Relaxed structures from a DFT study of the etch step (*O)3SiF + HCl(g) + H2O(g) → (*O)2SiClF + *OH + H2O(g) (HCl breaking the Si-O back bond, with H2O as the proton's relay) on α-cristobalite SiO2(101) with 4.9 single silanols per nm²

They can include metastable forms, forms that only their symmetry keeps from distorting, and reference structures, such as a clean host or a free molecule. Many lattices were held, and may come from another functional. Learned potentials proposed many of the starting structures, and made any amorphous part.

A slab (1 Cl, 1 F, 18 H, 64 O and 32 Si atoms), relaxed in r2SCAN+rVV10 with the first 40 atoms held:
116
Lattice="12.8567 0 0 -2.0524 12.6918 0 0 0 25" pbc="T T F"
H 7.08 2.814 6
H 3.353 5.987 6
H -0.375 9.16 6
H 8.755 12.333 6
H 1.73 0.184 6.474
H 10.859 3.357 6.474
H 7.132 6.53 6.474
H 3.405 9.703 6.474
O 5.86 1.102 7.332
O 2.133 4.275 7.332
O 11.262 7.448 7.332
O 7.535 10.621 7.332
Si 6.589 2.542 7.355
Si 2.862 5.715 7.355
Si -0.866 8.888 7.355
Si 8.264 12.061 7.355
Si 2.254 0.295 7.843
O 9.267 0.518 7.774
Si 11.383 3.467 7.843
O 5.539 3.691 7.774
Si 7.656 6.64 7.843
O 1.812 6.864 7.774
Si 3.929 9.813 7.843
O 10.941 10.037 7.774
O 0 2.816 7.898
O 9.129 5.989 7.898
O 5.402 9.162 7.898
O 1.675 12.335 7.898
Si 5.232 0.017 8.345
O 2.383 1.84 8.29
Si 1.505 3.19 8.345
O 11.512 5.013 8.29
Si 10.634 6.363 8.345
O 7.785 8.186 8.29
Si 6.907 9.536 8.345
O 4.058 11.358 8.29
O 7.806 2.577 8.414
O 4.078 5.75 8.414
O 0.351 8.923 8.414
O 9.481 12.096 8.414
Si 9.105 1.721 8.841
Si 10.777 11.238 8.847
O 10.41 2.672 8.867
Si 5.379 4.891 8.853
O 6.681 5.848 8.867
Si 1.649 8.068 8.856
O 2.957 9.018 8.866
O -0.772 12.19 8.868
O 5.3 0.647 9.826
O 1.556 3.796 9.843
O 10.656 7.006 9.825
O 6.914 10.158 9.838
O 8.895 1.123 10.325
O 5.19 4.306 10.348
O 10.536 10.666 10.334
O 1.441 7.531 10.367
O 1.853 11.603 11.203
Si 4.643 0.348 11.262
O 0.147 2.122 11.289
Si 0.944 3.532 11.311
O 9.279 5.301 11.251
Si 10.034 6.732 11.288
O 5.545 8.46 11.309
Si 6.332 9.872 11.314
O 3.594 1.528 11.595
O -0.066 4.734 11.669
O 9.004 7.912 11.672
O 5.292 11.053 11.719
Si 9.467 1.326 11.821
Si -1.746 10.812 11.838
Si 5.727 4.469 11.869
Si 1.961 7.682 11.895
O -0.27 10.167 11.907
O 10.917 0.636 11.975
O 7.205 3.845 12.034
O 3.435 7.043 12.035
O 9.614 2.88 12.211
Si 12.439 1.038 12.344
O 5.816 6.022 12.294
Si 1.227 10.606 12.324
O -1.608 12.366 12.281
O 5.813 0.388 12.389
O 2.115 3.504 12.432
Si 8.739 4.237 12.353
O 11.227 6.741 12.377
Si 4.971 7.39 12.39
O 2.083 9.23 12.375
O 7.518 9.914 12.402
Si 5.114 12.283 12.734
O 8.432 0.571 12.814
Si 3.451 2.65 12.759
O 4.714 3.647 12.829
Si -0.327 5.882 12.784
Si 8.834 9.057 12.814
O 10.123 10.032 12.841
O 0.948 6.874 12.86
O 1.284 11.471 13.691
O -0.274 1.74 13.809
O 8.845 4.848 13.847
O 5.198 7.943 13.901
H 2.97 0.976 14.106
O 3.353 1.864 14.192
H 9.721 5.049 14.199
O -0.689 5.203 14.215
H 4.666 8.675 14.228
F 4.918 11.718 14.211
O 8.688 8.449 14.3
H -0.262 4.368 14.432
H 7.882 7.966 14.508
H 12.467 1.188 14.587
H 1.325 11.085 14.592
H 4.671 1.2 15.321
H 5.917 0.264 15.354
O 5.221 0.643 15.911
H 2.445 12.201 16.313
Cl 1.761 11 16.635

A slab (1 Cl, 1 F, 18 H, 64 O and 32 Si atoms), relaxed in r2SCAN+rVV10 with the first 40 atoms held:
116
Lattice="12.8567 0 0 -2.0524 12.6918 0 0 0 25" pbc="T T F"
H 7.08 2.814 6
H 3.353 5.987 6
H -0.375 9.16 6
H 8.755 12.333 6
H 1.73 0.184 6.474
H 10.859 3.357 6.474
H 7.132 6.53 6.474
H 3.405 9.703 6.474
O 5.86 1.102 7.332
O 2.133 4.275 7.332
O 11.262 7.448 7.332
O 7.535 10.621 7.332
Si 6.589 2.542 7.355
Si 2.862 5.715 7.355
Si -0.866 8.888 7.355
Si 8.264 12.061 7.355
Si 2.254 0.295 7.843
O 9.267 0.518 7.774
Si 11.383 3.467 7.843
O 5.539 3.691 7.774
Si 7.656 6.64 7.843
O 1.812 6.864 7.774
Si 3.929 9.813 7.843
O 10.941 10.037 7.774
O 0 2.816 7.898
O 9.129 5.989 7.898
O 5.402 9.162 7.898
O 1.675 12.335 7.898
Si 5.232 0.017 8.345
O 2.383 1.84 8.29
Si 1.505 3.19 8.345
O 11.512 5.013 8.29
Si 10.634 6.363 8.345
O 7.785 8.186 8.29
Si 6.907 9.536 8.345
O 4.058 11.358 8.29
O 7.806 2.577 8.414
O 4.078 5.75 8.414
O 0.351 8.923 8.414
O 9.481 12.096 8.414
Si 9.108 1.718 8.846
Si 5.384 4.9 8.842
O 10.407 2.677 8.863
O 6.682 5.854 8.865
Si 1.644 8.063 8.85
O 2.95 9.018 8.866
Si 10.776 11.238 8.852
O -0.769 12.189 8.866
O 1.537 3.806 9.833
O 10.638 6.985 9.833
O 6.982 10.154 9.828
O 5.247 0.61 9.872
O 8.897 1.114 10.317
O 5.229 4.331 10.347
O 1.395 7.466 10.327
O 10.552 10.684 10.348
O 0.012 2.137 11.196
Si 0.811 3.542 11.246
Si 4.597 0.428 11.333
O 9.142 5.389 11.302
Si 9.987 6.776 11.293
O 5.384 8.662 11.27
Si 6.331 9.982 11.287
O 1.834 11.692 11.424
O -0.205 4.751 11.56
O 9.011 8.003 11.638
O 5.515 11.327 11.606
O 3.671 1.685 11.709
Si 9.339 1.349 11.854
Si 5.662 4.645 11.872
Si 1.908 7.633 11.852
Si 11.072 10.886 11.869
O 3.4 7.029 11.975
O -0.308 10.267 12.005
O 10.807 0.716 12.107
O 9.488 2.935 12.15
O 5.821 6.213 12.196
Si 12.349 1.109 12.348
O 7.084 3.953 12.251
Si 4.894 7.537 12.33
O 2.016 9.186 12.268
O -1.681 12.451 12.269
O 1.942 3.538 12.404
Si 8.674 4.299 12.403
O 11.168 6.752 12.396
O 7.449 9.886 12.445
Si 1.209 10.572 12.443
O 5.802 0.497 12.527
Si -0.394 5.852 12.739
O 8.236 0.705 12.815
Si 3.342 2.858 12.8
O 4.553 3.933 12.812
O 0.909 6.809 12.821
Si 8.809 9.098 12.823
O 10.061 10.116 12.857
Si 5.098 12.117 12.972
H 5.869 1.309 13.199
F 3.974 10.911 13.358
O 12.545 1.844 13.795
O 5.064 8.084 13.847
O 8.868 4.831 13.92
H 6.557 2.952 14
H 4.708 8.964 14.027
O 1.227 11.117 13.965
O -0.73 5.101 14.141
H -0.444 4.182 14.232
H 9.764 5.027 14.225
H 0.482 1.611 14.29
O 3.137 2.241 14.282
O 8.699 8.438 14.291
O 6.132 2.155 14.362
H 2.101 11.13 14.371
H 7.864 8.021 14.525
H 6.826 1.658 14.835
H 3.929 2.156 14.824
Cl 5.565 12.08 15.058

A slab (1 Cl, 1 F, 18 H, 64 O and 32 Si atoms), relaxed in r2SCAN+rVV10 with the first 40 atoms held:
116
Lattice="12.8567 0 0 -2.0524 12.6918 0 0 0 25" pbc="T T F"
H 7.08 2.814 6
H 3.353 5.987 6
H -0.375 9.16 6
H 8.755 12.333 6
H 1.73 0.184 6.474
H 10.859 3.357 6.474
H 7.132 6.53 6.474
H 3.405 9.703 6.474
O 5.86 1.102 7.332
O 2.133 4.275 7.332
O 11.262 7.448 7.332
O 7.535 10.621 7.332
Si 6.589 2.542 7.355
Si 2.862 5.715 7.355
Si -0.866 8.888 7.355
Si 8.264 12.061 7.355
Si 2.254 0.295 7.843
O 9.267 0.518 7.774
Si 11.383 3.467 7.843
O 5.539 3.691 7.774
Si 7.656 6.64 7.843
O 1.812 6.864 7.774
Si 3.929 9.813 7.843
O 10.941 10.037 7.774
O 0 2.816 7.898
O 9.129 5.989 7.898
O 5.402 9.162 7.898
O 1.675 12.335 7.898
Si 5.232 0.017 8.345
O 2.383 1.84 8.29
Si 1.505 3.19 8.345
O 11.512 5.013 8.29
Si 10.634 6.363 8.345
O 7.785 8.186 8.29
Si 6.907 9.536 8.345
O 4.058 11.358 8.29
O 7.806 2.577 8.414
O 4.078 5.75 8.414
O 0.351 8.923 8.414
O 9.481 12.096 8.414
Si 9.108 1.718 8.847
Si 5.384 4.9 8.842
O 10.407 2.677 8.863
O 6.682 5.854 8.865
Si 1.644 8.063 8.85
O 2.95 9.018 8.866
Si 10.776 11.239 8.852
O -0.769 12.189 8.866
O 1.535 3.808 9.833
O 10.641 6.984 9.832
O 6.979 10.153 9.829
O 5.247 0.609 9.872
O 8.896 1.116 10.319
O 5.228 4.329 10.346
O 1.397 7.464 10.326
O 10.554 10.685 10.349
O 0.008 2.142 11.197
Si 0.808 3.547 11.245
Si 4.596 0.432 11.333
O 9.137 5.393 11.301
Si 9.985 6.778 11.29
O 5.375 8.671 11.274
Si 6.329 9.986 11.29
O 1.829 11.699 11.429
O -0.206 4.758 11.561
O 9.01 8.01 11.624
O 5.521 11.336 11.608
O 3.675 1.693 11.706
Si 9.338 1.354 11.856
Si 5.66 4.648 11.869
Si 1.907 7.636 11.852
Si 11.07 10.89 11.871
O 3.397 7.031 11.982
O -0.31 10.271 12.013
O 10.805 0.72 12.111
O 9.486 2.94 12.15
O 5.822 6.217 12.186
O 7.081 3.955 12.25
Si 4.893 7.539 12.331
O 2.016 9.191 12.262
O -1.683 12.456 12.268
Si 12.347 1.114 12.35
O 1.94 3.541 12.403
Si 8.67 4.303 12.403
O 11.162 6.756 12.397
O 7.446 9.882 12.449
Si 1.209 10.574 12.445
O 5.8 0.502 12.529
Si -0.398 5.858 12.74
O 8.237 0.71 12.821
Si 3.341 2.863 12.798
O 4.549 3.941 12.812
O 0.902 6.818 12.821
Si 8.81 9.096 12.817
O 10.057 10.12 12.855
Si 5.096 12.125 12.974
H 5.864 1.313 13.204
F 3.982 10.91 13.355
O 12.545 1.848 13.798
O 8.862 4.837 13.919
O 5.072 8.076 13.851
H 6.548 2.958 14.007
H 4.72 8.957 14.036
O 1.235 11.114 13.97
O -0.733 5.107 14.142
H -0.444 4.189 14.234
H 9.759 5.032 14.225
H 0.486 1.619 14.289
O 3.135 2.243 14.279
O 8.714 8.418 14.278
O 6.119 2.161 14.365
H 2.111 11.124 14.371
H 7.891 7.974 14.504
H 6.808 1.662 14.843
H 3.928 2.15 14.817
Cl 5.528 12.113 15.071

A slab (1 Cl, 1 F, 18 H, 64 O and 32 Si atoms), relaxed in r2SCAN+rVV10 with the first 40 atoms held:
116
Lattice="12.8567 0 0 -2.0524 12.6918 0 0 0 25" pbc="T T F"
H 7.08 2.814 6
H 3.353 5.987 6
H -0.375 9.16 6
H 8.755 12.333 6
H 1.73 0.184 6.474
H 10.859 3.357 6.474
H 7.132 6.53 6.474
H 3.405 9.703 6.474
O 5.86 1.102 7.332
O 2.133 4.275 7.332
O 11.262 7.448 7.332
O 7.535 10.621 7.332
Si 6.589 2.542 7.355
Si 2.862 5.715 7.355
Si -0.866 8.888 7.355
Si 8.264 12.061 7.355
Si 2.254 0.295 7.843
O 9.267 0.518 7.774
Si 11.383 3.467 7.843
O 5.539 3.691 7.774
Si 7.656 6.64 7.843
O 1.812 6.864 7.774
Si 3.929 9.813 7.843
O 10.941 10.037 7.774
O 0 2.816 7.898
O 9.129 5.989 7.898
O 5.402 9.162 7.898
O 1.675 12.335 7.898
Si 5.232 0.017 8.345
O 2.383 1.84 8.29
Si 1.505 3.19 8.345
O 11.512 5.013 8.29
Si 10.634 6.363 8.345
O 7.785 8.186 8.29
Si 6.907 9.536 8.345
O 4.058 11.358 8.29
O 7.806 2.577 8.414
O 4.078 5.75 8.414
O 0.351 8.923 8.414
O 9.481 12.096 8.414
Si 5.38 4.894 8.842
Si 1.649 8.067 8.85
Si 10.783 11.24 8.846
Si 9.101 1.712 8.864
O 10.407 2.67 8.868
O 6.681 5.851 8.867
O 2.955 9.02 8.868
O -0.771 12.195 8.867
O 5.213 0.679 9.804
O 1.575 3.827 9.825
O 10.7 6.971 9.835
O 6.863 10.21 9.824
O 5.201 4.301 10.332
O 1.446 7.5 10.347
O 10.6 10.663 10.341
O 8.911 1.125 10.366
O 0.181 2.106 11.213
Si 4.737 0.549 11.332
Si 0.923 3.542 11.267
O 9.355 5.261 11.307
Si 10.123 6.685 11.311
O 5.693 8.447 11.333
Si 6.472 9.861 11.347
O -0.114 4.725 11.61
O 2.199 11.715 11.572
O 3.524 1.579 11.674
O 9.094 7.855 11.69
Si 5.748 4.474 11.84
Si 2.036 7.644 11.847
O -0.07 10.305 11.804
Si -1.593 10.83 11.811
Si 9.496 1.305 11.866
O 3.524 7.015 11.918
O 10.972 0.665 11.973
O 7.215 3.83 12.037
O 5.496 10.96 12.066
O 6.038 0.994 12.171
Si 12.499 1.047 12.319
O 9.616 2.857 12.274
O 5.896 6.017 12.278
O 2.202 9.187 12.308
O 7.794 9.937 12.255
O -1.545 12.381 12.267
O 2.057 3.588 12.423
Si 8.747 4.212 12.379
O 11.31 6.739 12.406
Si 5.036 7.374 12.356
Si 1.397 10.593 12.417
Si 3.388 2.755 12.79
O 4.699 3.714 12.81
Si -0.249 5.851 12.772
O 1.052 6.815 12.828
Si 9.033 9.046 12.786
O 10.375 9.942 12.824
O 8.567 0.556 12.971
H 5.982 1.38 13.062
Si 5.754 11.893 13.356
O -0.229 1.74 13.793
O 8.773 4.802 13.892
O 5.181 7.895 13.891
O 1.235 11.052 13.964
F 4.359 12.087 14.106
O -0.549 5.141 14.201
H 4.665 8.652 14.178
H 0.555 1.503 14.301
O 3.186 2.145 14.28
H -0.268 4.224 14.3
H 9.627 5.055 14.262
O 8.82 8.482 14.284
H 1.982 11.499 14.371
H 7.983 8.047 14.474
H 6.34 3.048 14.634
H 4.004 2.07 14.792
O 6.035 2.143 14.776
Cl 6.789 11.026 14.885
H 6.704 1.721 15.327

A slab (1 Cl, 1 F, 18 H, 64 O and 32 Si atoms), relaxed in r2SCAN+rVV10 with the first 40 atoms held:
116
Lattice="12.8567 0 0 -2.0524 12.6918 0 0 0 25" pbc="T T F"
H 7.08 2.814 6
H 3.353 5.987 6
H -0.375 9.16 6
H 8.755 12.333 6
H 1.73 0.184 6.474
H 10.859 3.357 6.474
H 7.132 6.53 6.474
H 3.405 9.703 6.474
O 5.86 1.102 7.332
O 2.133 4.275 7.332
O 11.262 7.448 7.332
O 7.535 10.621 7.332
Si 6.589 2.542 7.355
Si 2.862 5.715 7.355
Si -0.866 8.888 7.355
Si 8.264 12.061 7.355
Si 2.254 0.295 7.843
O 9.267 0.518 7.774
Si 11.383 3.467 7.843
O 5.539 3.691 7.774
Si 7.656 6.64 7.843
O 1.812 6.864 7.774
Si 3.929 9.813 7.843
O 10.941 10.037 7.774
O 0 2.816 7.898
O 9.129 5.989 7.898
O 5.402 9.162 7.898
O 1.675 12.335 7.898
Si 5.232 0.017 8.345
O 2.383 1.84 8.29
Si 1.505 3.19 8.345
O 11.512 5.013 8.29
Si 10.634 6.363 8.345
O 7.785 8.186 8.29
Si 6.907 9.536 8.345
O 4.058 11.358 8.29
O 7.806 2.577 8.414
O 4.078 5.75 8.414
O 0.351 8.923 8.414
O 9.481 12.096 8.414
Si 5.38 4.894 8.842
Si 1.649 8.067 8.849
Si 10.783 11.241 8.847
Si 9.101 1.713 8.863
O 10.407 2.67 8.868
O 6.681 5.852 8.867
O 2.955 9.02 8.868
O -0.771 12.196 8.867
O 5.214 0.681 9.803
O 1.577 3.826 9.826
O 10.701 6.972 9.835
O 6.865 10.209 9.824
O 5.202 4.302 10.332
O 1.44 7.499 10.345
O 10.605 10.663 10.343
O 8.911 1.126 10.366
O 0.188 2.1 11.213
Si 4.743 0.542 11.332
Si 0.929 3.536 11.269
O 9.359 5.259 11.305
Si 10.128 6.683 11.311
O 5.694 8.445 11.332
Si 6.474 9.858 11.348
O -0.111 4.716 11.615
O 2.205 11.707 11.562
O 3.531 1.571 11.684
O 9.098 7.85 11.695
Si 5.751 4.474 11.839
Si 2.038 7.638 11.841
O -0.065 10.303 11.812
Si -1.589 10.828 11.813
Si 9.499 1.304 11.865
O 3.525 7.005 11.899
O 10.975 0.663 11.967
O 7.218 3.829 12.034
O 5.502 10.96 12.068
O 6.046 0.979 12.171
Si 12.501 1.044 12.32
O 9.62 2.856 12.275
O 5.899 6.018 12.278
O 2.208 9.18 12.305
O 7.798 9.932 12.256
O -1.543 12.378 12.273
O 2.063 3.583 12.424
Si 8.75 4.211 12.377
O 11.316 6.736 12.404
Si 5.032 7.371 12.35
Si 1.406 10.588 12.415
Si 3.395 2.752 12.794
O 4.704 3.712 12.809
Si -0.244 5.846 12.773
O 1.058 6.809 12.827
Si 9.037 9.043 12.788
O 10.378 9.94 12.825
O 8.571 0.557 12.971
H 5.993 1.373 13.059
Si 5.763 11.891 13.358
O -0.234 1.741 13.792
O 8.771 4.802 13.891
O 5.152 7.896 13.885
O 1.259 11.052 13.962
F 4.367 12.08 14.11
O -0.544 5.141 14.205
H 4.606 8.635 14.168
H 0.542 1.498 14.31
O 3.194 2.15 14.287
H -0.268 4.222 14.302
H 9.625 5.052 14.264
O 8.826 8.484 14.289
H 2.018 11.484 14.364
H 7.993 8.041 14.48
H 6.363 3.045 14.604
O 6.06 2.14 14.75
H 4.013 2.072 14.796
Cl 6.809 11.034 14.884
H 6.73 1.723 15.303

A slab (1 Cl, 1 F, 18 H, 64 O and 32 Si atoms), relaxed in r2SCAN+rVV10 with the first 40 atoms held:
116
Lattice="12.8567 0 0 -2.0524 12.6918 0 0 0 25" pbc="T T F"
H 7.08 2.814 6
H 3.353 5.987 6
H -0.375 9.16 6
H 8.755 12.333 6
H 1.73 0.184 6.474
H 10.859 3.357 6.474
H 7.132 6.53 6.474
H 3.405 9.703 6.474
O 5.86 1.102 7.332
O 2.133 4.275 7.332
O 11.262 7.448 7.332
O 7.535 10.621 7.332
Si 6.589 2.542 7.355
Si 2.862 5.715 7.355
Si -0.866 8.888 7.355
Si 8.264 12.061 7.355
Si 2.254 0.295 7.843
O 9.267 0.518 7.774
Si 11.383 3.467 7.843
O 5.539 3.691 7.774
Si 7.656 6.64 7.843
O 1.812 6.864 7.774
Si 3.929 9.813 7.843
O 10.941 10.037 7.774
O 0 2.816 7.898
O 9.129 5.989 7.898
O 5.402 9.162 7.898
O 1.675 12.335 7.898
Si 5.232 0.017 8.345
O 2.383 1.84 8.29
Si 1.505 3.19 8.345
O 11.512 5.013 8.29
Si 10.634 6.363 8.345
O 7.785 8.186 8.29
Si 6.907 9.536 8.345
O 4.058 11.358 8.29
O 7.806 2.577 8.414
O 4.078 5.75 8.414
O 0.351 8.923 8.414
O 9.481 12.096 8.414
Si 9.106 1.725 8.844
Si 10.778 11.234 8.848
O 10.415 2.67 8.87
Si 5.373 4.89 8.851
O 6.68 5.842 8.866
Si 1.651 8.065 8.852
O 2.952 9.025 8.864
O -0.776 12.192 8.869
O 5.28 0.64 9.834
O 1.515 3.828 9.827
O 10.712 6.998 9.824
O 6.921 10.171 9.833
O 5.139 4.293 10.332
O 1.471 7.491 10.346
O 10.551 10.634 10.33
O 8.911 1.175 10.357
O 9.259 5.304 11.171
Si 4.659 0.393 11.298
O 0.222 2.132 11.338
Si 0.934 3.594 11.311
Si 10.06 6.71 11.269
O 5.56 8.492 11.316
Si 6.344 9.903 11.315
O 1.829 11.668 11.297
O 9.03 7.91 11.596
O 3.638 1.586 11.654
O -0.122 4.744 11.693
O 5.346 11.12 11.714
Si 5.714 4.474 11.836
Si -1.742 10.78 11.838
Si 9.465 1.399 11.854
O 7.188 3.819 11.923
Si 1.996 7.662 11.87
O 10.926 0.738 12.045
O 3.469 7.031 12.041
O -0.258 10.16 11.95
O 5.86 6.034 12.216
O -1.616 12.346 12.23
Si 12.482 1.034 12.348
O 9.576 2.939 12.317
Si 8.683 4.303 12.308
O 2.124 9.224 12.288
Si 1.253 10.577 12.344
O 5.853 0.423 12.401
O 2.146 3.642 12.374
O 11.193 6.699 12.418
Si 5.003 7.397 12.386
O 7.548 9.935 12.391
Si 3.421 2.74 12.776
Si -0.314 5.894 12.838
O 0.951 6.903 12.825
Si 8.829 9.015 12.763
O 10.121 9.996 12.843
Si 5.136 12.303 12.779
O 8.47 0.607 12.879
O 4.731 3.685 12.852
O 8.751 5.108 13.706
O 1.359 11.295 13.805
O 12.536 1.565 13.901
O 5.111 7.977 13.891
O 3.024 2.05 14.195
H 8.731 7.345 14.234
O 8.497 8.282 14.17
F 4.969 11.72 14.233
H 0.532 1.815 14.285
O -0.381 5.292 14.32
H 5.99 8.102 14.269
H 3.451 1.215 14.415
H 9.093 4.657 14.514
H 9.594 0.932 14.621
H 1.405 10.729 14.58
H 11.706 4.847 14.711
H 11.159 1.241 14.764
O 10.288 1.203 15.25
H 10.14 2.322 15.596
Cl 10.142 3.836 16.048

A slab (1 Cl, 1 F, 18 H, 64 O and 32 Si atoms), relaxed in r2SCAN+rVV10 with the first 40 atoms held:
116
Lattice="12.8567 0 0 -2.0524 12.6918 0 0 0 25" pbc="T T F"
H 7.08 2.814 6
H 3.353 5.987 6
H -0.375 9.16 6
H 8.755 12.333 6
H 1.73 0.184 6.474
H 10.859 3.357 6.474
H 7.132 6.53 6.474
H 3.405 9.703 6.474
O 5.86 1.102 7.332
O 2.133 4.275 7.332
O 11.262 7.448 7.332
O 7.535 10.621 7.332
Si 6.589 2.542 7.355
Si 2.862 5.715 7.355
Si -0.866 8.888 7.355
Si 8.264 12.061 7.355
Si 2.254 0.295 7.843
O 9.267 0.518 7.774
Si 11.383 3.467 7.843
O 5.539 3.691 7.774
Si 7.656 6.64 7.843
O 1.812 6.864 7.774
Si 3.929 9.813 7.843
O 10.941 10.037 7.774
O 0 2.816 7.898
O 9.129 5.989 7.898
O 5.402 9.162 7.898
O 1.675 12.335 7.898
Si 5.232 0.017 8.345
O 2.383 1.84 8.29
Si 1.505 3.19 8.345
O 11.512 5.013 8.29
Si 10.634 6.363 8.345
O 7.785 8.186 8.29
Si 6.907 9.536 8.345
O 4.058 11.358 8.29
O 7.806 2.577 8.414
O 4.078 5.75 8.414
O 0.351 8.923 8.414
O 9.481 12.096 8.414
Si 9.106 1.725 8.844
Si 10.778 11.234 8.849
O 10.415 2.669 8.87
Si 5.373 4.891 8.851
O 6.68 5.842 8.866
Si 1.652 8.065 8.851
O 2.953 9.025 8.865
O -0.775 12.192 8.869
O 5.28 0.64 9.834
O 1.516 3.827 9.828
O 10.711 6.997 9.824
O 6.92 10.173 9.832
O 5.138 4.294 10.331
O 1.47 7.489 10.345
O 10.553 10.635 10.331
O 8.907 1.175 10.357
O 9.258 5.303 11.173
Si 4.657 0.394 11.297
O 0.218 2.133 11.337
Si 0.933 3.593 11.311
Si 10.059 6.71 11.27
O 5.559 8.492 11.312
Si 6.341 9.904 11.313
O 1.824 11.671 11.295
O 9.03 7.91 11.598
O 3.638 1.588 11.651
O -0.121 4.745 11.692
O 5.343 11.119 11.712
Si 5.713 4.475 11.836
Si -1.743 10.782 11.841
Si 9.461 1.398 11.854
O 7.186 3.819 11.924
Si 1.995 7.662 11.869
O 10.921 0.735 12.042
O 3.469 7.031 12.04
O -0.259 10.165 11.957
O 5.859 6.035 12.215
O -1.619 12.349 12.233
Si 12.476 1.036 12.347
O 9.573 2.938 12.319
Si 8.681 4.302 12.309
O 2.125 9.225 12.283
Si 1.255 10.578 12.345
O 5.849 0.422 12.401
O 2.143 3.639 12.377
O 11.192 6.698 12.419
Si 5.002 7.398 12.384
O 7.546 9.936 12.388
Si 3.421 2.739 12.777
Si -0.314 5.894 12.838
O 0.95 6.904 12.825
Si 8.827 9.017 12.763
O 10.118 9.998 12.843
Si 5.133 12.302 12.778
O 8.466 0.607 12.879
O 4.727 3.688 12.852
O 8.748 5.107 13.708
O 1.372 11.287 13.809
O 12.521 1.573 13.898
O 5.111 7.982 13.887
O 3.03 2.048 14.196
H 8.725 7.351 14.239
O 8.49 8.288 14.17
F 4.967 11.716 14.232
H 0.508 1.85 14.282
O -0.379 5.291 14.32
H 5.991 8.107 14.264
H 3.445 1.205 14.41
H 9.093 4.657 14.516
H 9.585 0.938 14.632
H 1.489 10.715 14.572
H 11.707 4.851 14.713
H 11.151 1.247 14.764
O 10.283 1.207 15.257
H 10.138 2.326 15.603
Cl 10.146 3.842 16.052

A slab (1 Cl, 1 F, 18 H, 64 O and 32 Si atoms), relaxed in r2SCAN+rVV10 with the first 40 atoms held:
116
Lattice="12.8567 0 0 -2.0524 12.6918 0 0 0 25" pbc="T T F"
H 7.08 2.814 6
H 3.353 5.987 6
H -0.375 9.16 6
H 8.755 12.333 6
H 1.73 0.184 6.474
H 10.859 3.357 6.474
H 7.132 6.53 6.474
H 3.405 9.703 6.474
O 5.86 1.102 7.332
O 2.133 4.275 7.332
O 11.262 7.448 7.332
O 7.535 10.621 7.332
Si 6.589 2.542 7.355
Si 2.862 5.715 7.355
Si -0.866 8.888 7.355
Si 8.264 12.061 7.355
Si 2.254 0.295 7.843
O 9.267 0.518 7.774
Si 11.383 3.467 7.843
O 5.539 3.691 7.774
Si 7.656 6.64 7.843
O 1.812 6.864 7.774
Si 3.929 9.813 7.843
O 10.941 10.037 7.774
O 0 2.816 7.898
O 9.129 5.989 7.898
O 5.402 9.162 7.898
O 1.675 12.335 7.898
Si 5.232 0.017 8.345
O 2.383 1.84 8.29
Si 1.505 3.19 8.345
O 11.512 5.013 8.29
Si 10.634 6.363 8.345
O 7.785 8.186 8.29
Si 6.907 9.536 8.345
O 4.058 11.358 8.29
O 7.806 2.577 8.414
O 4.078 5.75 8.414
O 0.351 8.923 8.414
O 9.481 12.096 8.414
Si 9.111 1.723 8.846
O 10.409 2.68 8.867
Si 5.378 4.892 8.852
O 6.68 5.847 8.866
Si 1.649 8.064 8.857
O 2.954 9.02 8.865
Si 10.777 11.236 8.852
O -0.773 12.189 8.867
O 5.234 0.636 9.843
O 1.527 3.858 9.807
O 10.67 7.026 9.812
O 6.927 10.161 9.832
O 5.202 4.296 10.35
O 10.536 10.663 10.34
O 8.948 1.153 10.352
O 1.45 7.492 10.354
O 0.162 2.155 11.249
O 9.177 5.391 11.198
Si 9.992 6.794 11.249
Si 4.598 0.405 11.31
Si 0.891 3.601 11.26
O 5.472 8.553 11.322
Si 6.292 9.944 11.295
O 1.79 11.673 11.341
O -0.166 4.77 11.609
O 8.984 8.002 11.589
O 5.317 11.202 11.608
O 3.598 1.618 11.676
Si 9.471 1.42 11.86
Si 5.694 4.535 11.873
Si 1.936 7.684 11.892
Si 11.075 10.846 11.859
O -0.32 10.186 11.984
O 10.922 0.789 12.135
O 3.407 7.055 12.094
O 9.579 2.989 12.213
O 7.17 3.924 12.15
O 5.796 6.099 12.223
O -1.632 12.408 12.239
O 2.093 3.682 12.337
O 2.055 9.241 12.294
O 5.793 0.441 12.416
Si 12.488 1.114 12.383
Si 8.718 4.349 12.351
O 11.147 6.775 12.379
Si 4.936 7.461 12.407
O 7.46 9.983 12.406
Si 1.182 10.598 12.406
Si -0.395 5.907 12.746
Si 5.108 12.337 12.721
O 8.379 0.709 12.839
Si 3.358 2.783 12.783
O 0.887 6.884 12.833
Si 8.769 9.101 12.766
O 10.046 10.087 12.849
O 4.703 3.707 12.867
O -0.134 1.783 13.845
O 8.952 5.02 13.815
O 5.066 8.037 13.909
O 1.138 11.21 13.895
H 6.255 2.821 14.138
F 4.986 11.674 14.144
H 0.774 1.751 14.188
O 2.91 2.197 14.218
H 9.861 4.985 14.153
O -0.782 5.202 14.163
O 8.425 8.368 14.172
H 7.476 1.898 14.335
H 8.768 7.48 14.322
H 5.943 8.232 14.258
H -0.334 4.383 14.401
H 1.911 11.546 14.366
H 3.487 1.625 14.763
O 6.737 2.311 14.81
H 5.816 1.335 15.392
Cl 4.846 0.505 15.948
